Relaxed structures: Pm-3m NiAl(110) on R-3 MgPdF6(21-3-2)

5 cells of NiAl(110) on 1 of MgPdF6(21-3-2), with [1-1-2] along [2-201]; the film is strained by +3.5% and −0.4% in the plane and −0.3% along its normal. The learned potential PET-MAD placed the film on the substrate, for up to three pairs of terminations. DFT then relaxed up to 6 Å on each side of the interface, with the rest of the substrate held and the rest of the film rigid, and the same atoms of each slab alone.

The interface (30 Al, 72 F, 12 Mg, 30 Ni and 12 Pd atoms), relaxed in r2SCAN+rVV10:
156
Lattice="7.1966 0 0 2.6454 8.2706 0 0 0 44.8" pbc="T T F"
F 7.378 1.141 6.986
F 7.102 3.781 7.081
F 2.265 2.685 7.747
Pd 7.606 2.462 8.279
F 3.604 0.329 8.539
Mg 3.844 2.186 8.703
F 6.572 5.988 8.696
F 5.742 2.277 8.793
F 8.674 7.591 9.21
F 1.011 1.056 9.533
F 7.861 3.783 9.703
Pd 6.885 7.379 9.891
Mg 3.215 7.534 10.085
F 2.983 5.578 10.234
F 3.218 2.883 10.326
F 5.091 7.214 10.545
F 5.356 4.418 10.79
F 4.504 0.627 11.132
F 7.536 6.176 11.215
Mg 7.207 4.249 11.497
Pd 3.6 4.303 11.55
F 6.837 2.338 11.841
F 2.567 7.918 11.845
F 2.071 1.231 12.347
F 1.838 4.128 12.273
F 4.243 2.993 12.784
F 3.957 5.709 12.781
Mg 3.925 1.037 13.029
Pd 7.508 1.049 13.09
F 6.546 4.705 13.343
F 6.219 7.405 13.403
F 5.746 0.843 13.784
F 8.647 6.293 13.92
F 3.623 8.002 14.301
F 7.847 2.432 14.361
Mg 3.281 6.087 14.626
Pd 6.879 6.087 14.626
F 3.265 1.472 14.892
F 2.938 4.172 14.952
F 5.111 5.881 15.333
F 5.366 3.061 15.468
F 7.54 4.77 15.849
F 7.212 7.47 15.909
Pd 3.598 2.855 16.175
Mg 7.197 2.855 16.175
F 2.63 6.51 16.44
F 6.854 0.94 16.5
F 1.83 2.649 16.881
F 4.731 8.099 17.016
F 4.259 1.537 17.398
F 3.931 4.237 17.457
Pd 2.963 7.893 17.723
Mg 6.561 7.893 17.723
F 6.546 3.278 17.988
F 6.219 5.978 18.048
F 8.392 7.687 18.429
F 8.647 4.866 18.565
F 3.623 6.575 18.946
F 0.651 1.004 19.006
Mg 3.281 4.66 19.271
Pd 6.879 4.66 19.271
F 3.265 0.045 19.536
F 2.938 2.745 19.596
F 5.111 4.454 19.977
F 5.367 1.633 20.113
F 7.54 3.342 20.494
F 7.226 6.079 20.505
Pd 3.615 1.435 20.82
Mg 7.133 1.421 20.804
F 2.579 4.911 21.051
F 9.592 7.765 21.135
F 1.811 1.271 21.622
F 4.779 6.634 21.75
F 4.268 0.122 22.056
F 4.009 2.822 22.108
Mg 6.595 6.469 22.341
Pd 2.964 6.424 22.404
F 6.732 4.528 22.567
F 6.76 1.688 22.688
F 8.383 6.46 23.201
Mg 1.185 1.38 23.524
F 3.519 5.056 23.727
Mg 3.485 3.171 23.925
F 2.969 1.353 24.158
F 1.419 3.203 24.215
F 3.324 7.873 24.249
Pd 7.107 4.521 24.439
F 6.002 6.13 24.354
F 7.096 1.39 25.64
F 4.378 3.253 25.685
Al 3.067 7.891 25.961
F 2.657 6.146 26.086
F 4.833 8.15 26.235
F 7.135 3.857 26.56
F 5.134 5.394 26.801
F 1.865 2.25 26.877
Al 7.218 2.202 27.309
Al 4.676 3.808 27.31
Al 2.582 0.727 27.826
Al 2.466 5.946 27.929
Pd 7.433 7.43 28.028
Ni 4.985 1.635 28.249
Ni 7.194 0.061 28.338
Ni 2.564 3.489 28.322
Ni 7.526 4.871 28.332
Ni 4.983 6.606 28.365
Ni 6.112 3.197 29.872
Ni 1.216 1.604 29.983
Ni 3.74 4.873 29.965
Al 3.651 2.389 30.103
Al 6.174 5.678 30.119
Ni 8.574 6.492 30.146
Ni 6.125 8.204 30.078
Al 5.928 0.692 30.201
Al 1.287 4.022 30.22
Al 3.759 7.363 30.175
Al 4.88 3.991 32.039
Al 2.326 0.693 32.092
Ni 4.743 1.512 32.123
Al 7.194 2.346 32.069
Ni 2.437 3.145 32.134
Ni 7.271 4.83 32.143
Al 2.532 5.635 32.104
Ni 4.926 6.452 32.111
Al 7.33 7.306 32.116
Ni 9.74 8.104 32.15
Al 5.953 0.69 34.115
Ni 1.18 1.516 34.126
Al 3.603 2.344 34.115
Ni 6.027 3.17 34.126
Al 8.45 3.998 34.115
Ni 3.678 4.824 34.126
Al 6.101 5.652 34.115
Ni 8.525 6.478 34.126
Al 3.751 7.306 34.115
Ni 6.175 8.133 34.126
Al 2.355 0.692 36.137
Ni 4.779 1.519 36.083
Al 7.202 2.346 36.137
Ni 2.429 3.173 36.083
Al 4.853 4 36.137
Ni 7.276 4.827 36.083
Al 2.503 5.654 36.137
Ni 4.927 6.481 36.083
Al 7.35 7.308 36.137
Ni 9.774 8.135 36.083
Ni 1.185 1.524 38.049
Ni 6.032 3.178 38.049
Ni 3.682 4.832 38.049
Ni 8.53 6.486 38.049
Ni 6.18 8.14 38.049
Al 5.956 0.697 38.168
Al 3.606 2.352 38.168
Al 8.453 4.006 38.168
Al 6.104 5.66 38.168
Al 3.754 7.314 38.168

The strained slab of Pm-3m NiAl(110) alone (30 Al and 30 Ni atoms), relaxed in r2SCAN+rVV10:
60
Lattice="7.1966 0 0 2.6454 8.2706 0 0 0 24" pbc="T T F"
Al 2.347 0.531 6.923
Al 7.194 2.185 6.923
Al 4.844 3.839 6.922
Al 2.495 5.493 6.923
Al 7.343 7.148 6.922
Ni 4.771 1.358 7.079
Ni 2.422 3.012 7.079
Ni 7.267 4.667 7.078
Ni 4.921 6.32 7.078
Ni 2.569 7.974 7.079
Al 5.945 0.529 8.979
Ni 1.172 1.356 9
Al 3.595 2.183 8.979
Ni 6.018 3.01 9
Al 1.245 3.838 8.979
Ni 3.668 4.665 9
Al 6.093 5.492 8.98
Ni 8.517 6.319 9
Al 3.743 7.146 8.979
Ni 6.167 7.973 9
Al 2.346 0.528 10.999
Ni 4.769 1.355 10.992
Al 7.193 2.182 10.999
Ni 2.419 3.009 10.992
Al 4.843 3.836 10.999
Ni 7.267 4.663 10.992
Al 2.494 5.49 10.999
Ni 4.917 6.317 10.992
Al 7.341 7.144 10.999
Ni 2.567 7.971 10.992
Al 5.943 0.527 12.999
Ni 1.171 1.353 13.01
Al 3.594 2.181 12.999
Ni 6.018 3.007 13.01
Al 1.244 3.835 12.999
Ni 3.668 4.661 13.01
Al 6.091 5.489 12.999
Ni 8.515 6.315 13.01
Al 3.742 7.143 12.999
Ni 6.166 7.97 13.01
Al 2.346 0.529 15.021
Ni 4.769 1.356 14.967
Al 7.193 2.183 15.021
Ni 2.42 3.01 14.967
Al 4.843 3.837 15.021
Ni 7.267 4.664 14.967
Al 2.494 5.491 15.021
Ni 4.917 6.318 14.967
Al 7.341 7.145 15.021
Ni 2.568 7.972 14.967
Ni 1.175 1.361 16.932
Ni 6.023 3.015 16.932
Ni 3.673 4.669 16.932
Ni 8.52 6.323 16.932
Ni 6.17 7.977 16.932
Al 5.946 0.534 17.052
Al 3.597 2.188 17.052
Al 1.247 3.843 17.052
Al 6.094 5.497 17.052
Al 3.745 7.151 17.052
